Computed properties of Rh3In4 (Cmmm)

The starting structure is a guess, made by putting other elements into another crystal's structure, and relaxing or resizing it with learned potentials.

r2SCAN: meta-GGA DFT (our DFT code), gave the structure
HSE06: hybrid DFT (our DFT code), at the r2SCAN geometry
PBEsol: plane-wave DFT (our DFT code), relaxed for itself
PET-OMAD-S: machine-learned potential, relaxed for itself

Computing times, on virtual CPUs of a shared AMD EPYC server
Method | k-points | One run
r2SCAN (our DFT code) | 7×7×8 | 51 s on 1 CPU
PBEsol (our DFT code) | 7×7×8 | 46 s on 1 CPU
OFR2 (VASP) | 7×7×8 | not given
TPSS (VASP) | 7×7×8 | not given
HSE06 (our DFT code) | 6×6×7 | 59 s on 4 CPUs
PET-OMAD-S | n/a | under 1 s on 1 CPU
One run is the wall time to compute the 7-atom cell from scratch, at fixed geometry with those k-points, plus any analysis of its bands, orbitals and charges, which differs between methods.

The resistivity is only the part that phonons cause in a perfect, ordered crystal, by the Boltzmann equation with harmonic phonons and no thermal expansion. In tests, half of 74 compounds measured 1.1 to 2 times r2SCAN's value, or 1.2 to 2.1 times PBEsol's, in part from their defects. A quarter measured more, carbides often several times as much, and a few about a third less than was computed. The mean over directions is the inverse of the mean conductivity, and is near a polycrystal's value. HSE06 tends to make a metal's bands too wide and its moments too large, so a GGA is often nearer to measurement. The density of states is a broadened average over interpolated bands, and can be 20% or more from the value at the Fermi level itself.

Property | r2SCAN | HSE06 | PBEsol | PET-OMAD-S
Formation energy (eV/atom) | −0.493 | n/a | −0.401 | −0.410
Volume per atom (Å³) | 18.35 | n/a | 18.07 | 18.11
Resistivity from phonons at 300 K (mean over directions), in μΩ cm | 15.0 | n/a | 15.1 | n/a
Bulk modulus (GPa) | n/a | n/a | 143 | 133
Density of states at E_F (states/eV per atom) | 0.44 | 0.35 | 0.48 | n/a
Shear modulus (GPa) | n/a | n/a | 57 | 52

It has no band gap in r2SCAN, and the states at the Fermi level are mainly Rh d and In p. It has none in HSE06 either.

At 0 K, r2SCAN finds no imaginary vibration in a supercell of 84 atoms.

Orthorhombic, Cmmm (No. 65), with a = 6.212 Å, b = 9.123 Å, c = 4.534 Å
Rh 2a (0, 0, 0), 4j (0, 0.240, 1/2)
In 4e (1/4, 1/4, 0), 4h (0.264, 0, 1/2)